Relaxed point defects in Mg3BeS4 (I-42m)

Each is one defect in a periodic cell, named by the atoms that it adds and removes. Nearby atoms may have rearranged, and its site needn't be the most stable one. Unless it was free, the lattice is the bulk crystal's, which may come from another functional.

Be in place of one S atom (Be7Mg18S23, charge +3, atomic moments summing to 0.3 μB), relaxed in r2SCAN:
48
Lattice="2.7414 -8.2243 -5.4187 2.7414 8.2243 -5.4187 8.2243 -2.7414 5.4187" pbc="T T T"
S 6.708 -1.26 -9.265
Be 5.358 -0.122 -8.227
Mg 5.45 -2.944 -8.052
S 4.289 -1.183 -6.69
S 6.763 -4.292 -6.626
S 9.673 -1.178 -6.616
S 4.339 4.203 -6.647
Be 5.495 -5.495 -5.412
Mg 8.21 -2.766 -5.405
Mg 2.746 2.76 -5.408
Be 5.227 -0.239 -5.098
S 6.706 -6.719 -4.155
S 4.285 -4.198 -4.188
S 9.749 -4.231 -4.198
S 6.753 -1.188 -4.191
S 4.264 1.263 -4.169
S 9.77 1.272 -4.133
S 6.731 4.274 -4.13
S 12.464 -1.494 -3.849
Mg 8.249 -5.472 -2.777
Mg 2.923 -5.449 -2.668
Mg 5.521 -2.702 -2.72
Mg 2.725 0.026 -2.706
Mg 8.205 0.058 -2.671
Mg 5.516 2.717 -2.667
Mg 5.504 -8.095 -2.64
Mg 10.769 -2.748 -2.644
S 9.461 -6.997 -1.285
S 7.077 -3.913 -1.321
S 4.001 -1.478 -1.255
S 1.513 1.537 -1.268
S 9.477 3.972 -1.298
S 9.443 -1.421 -1.213
S 6.99 1.517 -1.212
Be 3.056 -2.973 -0.251
Be 7.975 -7.923 -0.249
Mg 10.899 -5.546 0.04
Be 8.248 -2.684 -0.002
Mg 5.503 0.014 0.035
Be 8.25 2.755 -0.01
Mg 5.848 -5.106 0.302
S 9.495 -3.959 1.218
S 6.967 -1.53 1.249
S 9.46 1.503 1.235
Mg 8.341 -5.452 2.746
Mg 8.23 -0.03 2.652
Mg 5.485 -2.659 2.772
Mg 8.235 -2.728 5.263

Be in place of one S atom (Be7Mg18S23, charge +1, atomic moments summing to 0.3 μB), relaxed in r2SCAN:
48
Lattice="2.7414 -8.2243 -5.4187 2.7414 8.2243 -5.4187 8.2243 -2.7414 5.4187" pbc="T T T"
S 6.767 -1.197 -9.109
Mg 5.433 -2.901 -8.066
Be 5.417 -0.06 -7.931
Mg 8.083 0.372 -7.712
Mg 5.871 2.602 -7.733
S 6.74 -4.32 -6.651
S 4.146 -1.328 -6.671
S 4.333 4.261 -6.669
S 9.702 -1.189 -6.636
Mg 8.2 -2.753 -5.456
Be 5.421 -0.04 -5.521
Mg 2.777 2.77 -5.456
Mg 2.776 -8.212 -5.403
Be 5.489 -5.524 -5.365
S 6.728 -1.173 -4.291
S 4.296 1.254 -4.265
S 9.712 -4.248 -4.223
S 9.731 1.313 -4.17
S 6.777 4.259 -4.178
S 6.681 -6.766 -4.108
S 4.254 -4.281 -4.119
S 12.523 -1.455 -3.716
Mg 8.204 -5.461 -2.757
Mg 5.538 -2.702 -2.79
Mg 2.776 0.041 -2.755
Mg 8.19 0.035 -2.751
Mg 10.808 -2.787 -2.672
Mg 5.504 2.726 -2.743
S 9.451 -6.991 -1.269
S 7.082 -3.865 -1.309
S 4.031 -1.468 -1.283
S 9.455 -1.413 -1.263
S 1.517 1.491 -1.253
S 6.981 1.511 -1.258
S 9.495 4.012 -1.241
Be 3.064 -2.958 -0.256
Be 7.964 -7.941 -0.228
Mg 5.561 -5.395 -0.141
Be 8.257 -2.671 -0.02
Be 8.238 2.75 -0.028
Mg 10.901 -5.593 0.116
Mg 5.485 0.032 0.052
S 9.491 -3.941 1.227
S 6.995 -1.488 1.245
S 9.464 1.486 1.215
Mg 8.284 -5.424 2.712
Mg 5.51 -2.681 2.722
Mg 8.245 -0.022 2.695

Be in place of one S atom (Be7Mg18S23, charge -1, atomic moments summing to 0.4 μB), relaxed in r2SCAN:
48
Lattice="2.7414 -8.2243 -5.4187 2.7414 8.2243 -5.4187 8.2243 -2.7414 5.4187" pbc="T T T"
Mg 5.577 -2.643 -8.151
S 9.693 -1.181 -6.85
Be 6.088 0.65 -6.85
S 4.234 4.177 -6.795
S 4.519 -0.959 -6.685
S 6.761 -4.124 -6.634
Mg 2.842 -2.62 -5.483
Mg 7.625 2.118 -5.506
Be 5.449 5.38 -5.497
Be 5.51 -5.409 -5.442
Mg 8.272 -2.592 -5.409
Mg 2.852 2.714 -5.38
Be 5.644 0.137 -4.908
S 12.122 -1.179 -4.352
S 9.624 1.181 -4.257
S 6.676 4.122 -4.251
S 4.254 6.685 -4.333
S 6.758 -6.667 -4.249
S 4.251 -4.174 -4.235
S 9.782 -4.166 -4.164
S 6.764 -1.326 -3.917
S 4.174 1.236 -3.9
Mg 5.323 -8.1 -2.851
Mg 2.801 -5.616 -2.853
Mg 10.911 2.673 -2.816
Mg 8.209 -5.405 -2.734
Mg 11.067 -2.628 -2.731
Mg 5.485 -2.87 -2.586
Mg 2.654 -0.064 -2.59
Mg 8.306 -0.022 -2.607
Mg 5.496 2.788 -2.608
S 9.515 -6.89 -1.313
S 9.464 3.985 -1.324
S 3.98 -1.553 -1.224
S 9.534 -1.546 -1.18
S 7.028 1.511 -1.202
S 1.477 1.555 -1.235
S 6.908 -4.137 -1.15
Be 8.164 -8.179 -0.147
Be 8.185 -2.829 -0.019
Mg 5.482 -0.014 -0.015
Be 8.273 2.785 0.007
S 9.482 -4.01 1.237
S 6.996 -1.517 1.221
S 9.533 1.543 1.259
Mg 5.432 -2.79 2.595
Mg 8.234 0.026 2.665
Mg 8.196 -2.719 5.391

Be in place of one S atom (Be7Mg18S23, charge -3, atomic moments summing to 0.3 μB), loosely relaxed in r2SCAN:
48
Lattice="2.7414 -8.2243 -5.4187 2.7414 8.2243 -5.4187 8.2243 -2.7414 5.4187" pbc="T T T"
Mg 5.445 0.087 -10.74
Mg 7.875 0.244 -8.183
Mg 5.545 -2.648 -8.12
S 9.577 -1.162 -6.913
Be 5.759 0.726 -6.937
S 4.241 4.342 -6.852
S 6.792 -4.149 -6.628
S 4.313 -1.309 -6.493
Mg 3.805 2.11 -5.879
Mg 7.468 2.079 -5.675
Be 5.453 5.41 -5.486
Be 5.505 -5.411 -5.441
Mg 8.296 -2.605 -5.398
Be 5.551 -0.066 -5.023
S 12.018 -1.067 -4.475
S 9.516 1.247 -4.294
S 4.266 6.69 -4.304
S 6.741 -6.654 -4.229
S 4.239 -4.202 -4.232
S 6.658 4.103 -4.243
S 9.834 -4.068 -4.119
S 6.817 -1.348 -3.913
S 4.274 1.072 -3.734
Mg 2.722 -5.595 -2.879
Mg 8.217 -5.324 -2.77
Mg 10.797 2.712 -2.793
Mg 11.33 -2.555 -2.652
Mg 5.479 -2.884 -2.59
Mg 8.371 -0.042 -2.562
Mg 5.53 2.754 -2.58
Mg 2.616 -0.109 -2.525
S 9.4 -6.912 -1.374
S 9.435 4.067 -1.281
S 7.042 -3.984 -1.176
S 4.025 -1.545 -1.176
S 7.076 1.525 -1.159
S 1.454 1.566 -1.225
S 9.684 -1.501 -1.143
Be 8.025 -8.137 -0.227
Mg 10.895 -5.503 -0.016
Be 8.296 -2.737 -0.037
Mg 5.5 0.03 0.01
Be 8.297 2.823 0.105
S 7.015 -1.474 1.238
S 9.437 -4.008 1.289
S 9.521 1.62 1.29
Mg 5.412 -2.748 2.587
Mg 8.267 0.1 2.642

Be in place of one S atom (Be7Mg18S23, charge -5, atomic moments summing to 0.2 μB), loosely relaxed in r2SCAN:
48
Lattice="2.7414 -8.2243 -5.4187 2.7414 8.2243 -5.4187 8.2243 -2.7414 5.4187" pbc="T T T"
Mg 5.539 0.086 -10.117
Mg 5.529 2.553 -8.148
Mg 5.621 -2.025 -7.917
Be 6.056 0.496 -7.251
S 9.736 -1.27 -6.9
S 4.236 4.244 -6.836
S 6.711 -4.093 -6.703
S 3.866 -1.533 -6.238
Mg 7.464 1.923 -5.814
Be 5.503 -5.428 -5.472
Mg 8.244 -2.592 -5.47
Be 5.309 -0.166 -5.439
Mg 2.87 2.794 -5.367
S 12.011 -0.9 -4.36
S 4.53 6.536 -4.37
S 6.831 -6.657 -4.307
S 9.506 1.28 -4.309
S 6.803 4.03 -4.309
S 4.278 -4.296 -4.15
S 9.813 -4.053 -4.17
S 6.739 -1.271 -4.035
S 4.167 1.232 -3.958
Mg 5.381 -8.149 -2.84
Mg 8.267 -5.306 -2.823
Mg 5.558 -2.861 -2.696
Mg 8.304 -0.046 -2.67
Mg 10.761 2.699 -2.718
Mg 5.482 2.81 -2.666
Mg 2.639 -0.04 -2.591
Mg 11.651 -2.589 -2.538
S 9.349 -6.949 -1.417
S 4.078 -1.546 -1.321
S 7.087 -3.956 -1.24
S 9.642 -1.477 -1.226
S 7.073 1.553 -1.232
S 9.52 4.079 -1.197
S 1.435 1.505 -1.15
Be 8.034 -8.14 -0.198
Be 2.86 -2.899 -0.137
Be 8.292 -2.73 -0.063
Mg 5.538 0.016 -0.067
Be 8.331 2.881 0.097
Mg 10.676 -5.769 0.249
S 7.04 -1.456 1.208
S 9.57 1.589 1.309
S 9.334 -4.002 1.365
Mg 5.526 -2.845 2.588
Mg 8.298 0.072 2.713

One interstitial Be atom (Be17Mg48S64, charge +2), relaxed in r2SCAN:
129
Lattice="0 -10.9657 -10.8375 -10.9657 0 -10.8375 10.9657 0 -10.8375" pbc="T T T"
S 1.244 -9.723 -28.342
Be 0.019 -10.964 -27.093
Be 5.472 -10.963 -27.094
S -1.245 -9.713 -25.838
S 4.248 -9.724 -25.841
S 1.237 -6.699 -25.842
Mg -8.221 -10.963 -24.382
Mg 2.746 -10.963 -24.376
Mg 0.042 -8.236 -24.432
S 1.545 -3.95 -22.955
S 6.993 -9.467 -22.919
S -3.971 -9.432 -22.917
S 1.482 -9.443 -22.918
S 3.984 -6.985 -22.919
S -1.553 -6.829 -22.851
Mg 5.495 -10.955 -21.679
Mg 10.962 -10.954 -21.664
Be -2.737 -8.303 -21.674
Be 2.774 -8.238 -21.676
Be -2.736 -5.481 -21.671
Mg 0.235 -5.482 -21.671
S -3.921 -6.828 -20.493
S -1.553 -4.131 -20.493
S 3.99 -9.478 -20.433
S 9.461 -9.465 -20.425
S -6.958 -9.44 -20.425
S -1.506 -9.431 -20.427
S 1.547 -7.016 -20.388
S 6.989 -6.985 -20.427
S 3.982 -3.976 -20.425
S 1.483 -1.52 -20.426
Mg -8.22 -10.963 -18.97
Mg 2.745 -10.964 -18.963
Mg 8.23 -10.957 -18.967
Mg 5.488 -8.226 -18.978
Mg -5.516 -8.233 -18.914
Mg 0.021 -8.235 -18.939
Mg 2.78 -5.479 -18.946
Mg 0.041 -2.726 -18.914
Mg -2.737 -5.479 -18.745
S -4.228 -9.71 -17.507
S 1.249 -9.73 -17.497
S 6.715 -9.741 -17.52
S -1.219 -6.763 -17.457
S -6.714 -6.698 -17.503
S 4.253 -6.735 -17.501
S 9.729 -6.72 -17.506
S 1.239 -4.261 -17.503
S -4.255 -4.196 -17.457
S 6.725 -4.242 -17.506
S -1.246 -1.25 -17.507
S 4.247 -1.238 -17.505
Be 0.009 -10.964 -16.255
Be 5.481 -10.963 -16.254
Mg -8.22 -8.223 -16.254
Mg 2.745 -8.228 -16.253
Mg 8.228 -8.25 -16.306
Be 5.482 -5.486 -16.287
Mg 2.745 -2.737 -16.253
Mg -2.737 -8.249 -16.198
Be -5.483 -5.474 -16.223
Be 0.009 -5.486 -16.223
Mg -2.737 -2.711 -16.198
S -1.223 -9.743 -14.985
S 4.242 -9.73 -15.008
S 6.709 -6.762 -15.048
S -4.241 -6.717 -15
S 1.237 -6.733 -15.004
S 4.253 -4.262 -15.004
S -6.712 -4.227 -15.005
S -1.234 -4.243 -15
S 9.747 -4.199 -15.048
S -4.252 -1.217 -14.985
S 1.243 -1.236 -15.002
S 6.735 -1.248 -15
Mg 8.228 -5.48 -13.761
Mg 5.468 -8.234 -13.566
Mg -8.185 -5.483 -13.561
Mg 2.71 -5.477 -13.56
Mg 5.449 -2.726 -13.594
Mg -2.74 -10.957 -13.541
Mg -5.475 -8.223 -13.539
Mg 0.002 -8.225 -13.529
Mg -2.738 -5.48 -13.533
Mg -5.477 -2.735 -13.529
Mg 0 -2.737 -13.538
Mg -2.736 -0.003 -13.54
S 1.5 -9.477 -12.073
S -1.498 -6.983 -12.08
S 3.946 -7.01 -12.116
S -3.978 -3.978 -12.08
S 1.506 -3.975 -12.08
S -6.975 -1.482 -12.073
S -1.503 -1.494 -12.082
S 4.009 -1.518 -12.08
S 9.461 -1.526 -12.079
S 7.045 -4.131 -12.014
Be -2.738 -8.216 -10.837
Be 2.717 -8.235 -10.833
Mg -5.472 -5.481 -10.834
Mg -0.004 -5.48 -10.834
Mg 5.258 -5.477 -10.833
Be -8.192 -2.725 -10.834
Be -2.738 -2.745 -10.837
Be 2.716 -2.723 -10.839
Be 8.228 -2.655 -10.837
Mg -5.471 -0.005 -10.827
Mg -0.005 -0.006 -10.841
S 1.507 -6.985 -9.588
S -1.5 -3.976 -9.589
S 3.943 -3.944 -9.551
S -3.972 -1.495 -9.588
S 1.499 -1.483 -9.595
S 6.997 -1.53 -9.59
Mg 0 -8.223 -8.132
Mg -2.739 -5.481 -8.137
Mg 2.71 -5.481 -8.11
Mg -5.476 -2.738 -8.132
Mg 0.001 -2.735 -8.14
Mg 5.469 -2.725 -8.101
Mg -2.74 -0.004 -8.13
S 1.237 -4.226 -6.664
S -1.225 -1.219 -6.683
S 4.24 -1.231 -6.659
Mg -2.739 -2.711 -5.469
Be 0.007 -5.475 -5.45
Mg 2.745 -2.733 -5.415
S 1.248 -1.23 -4.171
Mg 0.021 -2.727 -2.729

One Mg vacancy (Be16Mg47S64, charge -2), relaxed in r2SCAN:
127
Lattice="0 -10.9657 -10.8375 -10.9657 0 -10.8375 10.9657 0 -10.8375" pbc="T T T"
S 1.228 -9.729 -28.385
S -1.243 -9.73 -25.865
S 4.225 -9.717 -25.861
S 1.239 -6.733 -25.859
Mg -2.747 -10.963 -24.398
Mg -0.01 -8.225 -24.399
Mg 5.472 -8.228 -24.393
Mg 2.725 -5.485 -24.391
Mg -8.276 -10.936 -24.286
Mg -0.037 -2.696 -24.286
S -3.987 -9.473 -22.924
S 1.492 -9.467 -22.93
S 6.957 -9.438 -22.927
S -1.504 -6.989 -22.926
S 3.966 -6.99 -22.936
S 1.515 -4.005 -22.923
Mg 5.503 -10.962 -21.675
Be -2.749 -8.227 -21.681
Be 2.736 -8.223 -21.674
Mg -5.489 -5.484 -21.656
Mg -0.009 -5.461 -21.675
Be 8.222 -8.222 -21.617
Be 2.728 -2.742 -21.614
S 9.406 -9.411 -20.459
S 1.54 -1.552 -20.461
S -1.506 -9.469 -20.421
S 3.974 -9.464 -20.425
S -6.972 -9.441 -20.427
S -3.979 -6.997 -20.414
S 1.489 -6.99 -20.425
S 6.938 -6.939 -20.419
S -1.534 -4.004 -20.427
S 4.014 -4.024 -20.416
Mg 8.266 -10.936 -19.066
Mg 0.019 -2.696 -19.066
Mg 2.739 -10.959 -18.954
Mg -5.489 -8.233 -18.96
Mg -0.005 -8.226 -18.953
Mg 5.486 -8.222 -18.958
Mg -2.742 -5.488 -18.959
Mg 2.734 -5.481 -18.959
Mg 8.22 -5.485 -18.96
Mg 5.47 -2.743 -18.959
S 6.722 -9.754 -17.523
S -4.238 -9.719 -17.493
S 1.234 -9.726 -17.486
S -6.728 -6.72 -17.505
S -1.253 -6.735 -17.491
S 4.223 -6.737 -17.485
S 9.75 -6.724 -17.524
S -4.252 -4.242 -17.506
S 1.204 -4.241 -17.525
S 6.731 -4.228 -17.485
S -1.243 -1.236 -17.545
S 4.234 -1.209 -17.526
Be 5.477 -10.958 -16.261
Mg -8.25 -8.239 -16.296
Mg 8.23 -8.233 -16.309
Be -5.489 -5.481 -16.26
Be 0.001 -5.482 -16.259
Be 5.478 -5.483 -16.259
Be 10.953 -5.483 -16.259
Mg -2.733 -2.724 -16.293
Mg 2.725 -2.731 -16.311
Be -0.006 0 -16.307
Be 5.475 -0.006 -16.26
Mg -2.733 -8.24 -16.218
Mg 2.728 -8.234 -16.202
Mg 8.228 -2.731 -16.202
S 4.238 -9.757 -14.99
S -1.24 -9.73 -14.971
S -4.253 -6.717 -15.01
S 1.204 -6.722 -14.991
S 6.729 -6.736 -15.029
S -6.728 -4.246 -15.009
S -1.252 -4.231 -15.022
S 4.224 -4.229 -15.031
S 9.751 -4.244 -14.99
S -4.239 -1.244 -15.021
S 1.231 -1.236 -15.028
S 6.717 -1.207 -14.991
Mg 5.472 -8.225 -13.555
Mg -2.741 -5.477 -13.554
Mg 2.737 -5.486 -13.557
Mg 8.218 -5.479 -13.556
Mg -5.488 -2.733 -13.555
Mg -0.002 -2.74 -13.562
Mg 5.482 -2.74 -13.558
Mg 2.736 -0.002 -13.563
Mg 0.024 -8.27 -13.45
Mg 8.265 -0.028 -13.451
S 1.546 -9.414 -12.055
S -1.525 -6.957 -12.087
S 4.019 -6.941 -12.098
S -3.98 -3.97 -12.099
S 1.494 -3.975 -12.09
S 6.933 -4.025 -12.098
S 9.406 -1.551 -12.056
S -6.972 -1.526 -12.087
S -1.503 -1.497 -12.091
S 3.975 -1.494 -12.09
Be 2.738 -8.227 -10.906
Mg -5.489 -5.48 -10.856
Be 8.221 -2.744 -10.904
Mg -0.002 -5.502 -10.837
Be -2.746 -2.741 -10.835
Be 2.739 -2.738 -10.844
Mg -5.516 -0.003 -10.837
Mg -0.004 0 -10.837
S 1.522 -6.959 -9.59
S -1.5 -3.975 -9.587
S 3.967 -3.97 -9.578
S -3.984 -1.499 -9.587
S 1.496 -1.497 -9.583
S 6.958 -1.523 -9.591
Mg -0.034 -8.267 -8.23
Mg -8.281 -0.03 -8.231
Mg 2.728 -5.477 -8.123
Mg -0.007 -2.738 -8.115
Mg 5.474 -2.73 -8.124
Mg -2.748 -0.005 -8.115
S 1.242 -4.229 -6.654
S 4.224 -1.248 -6.654
S -1.244 -1.237 -6.648
Mg 2.718 -2.724 -5.38
Be -0.004 0 -5.374
S 1.228 -1.235 -4.128
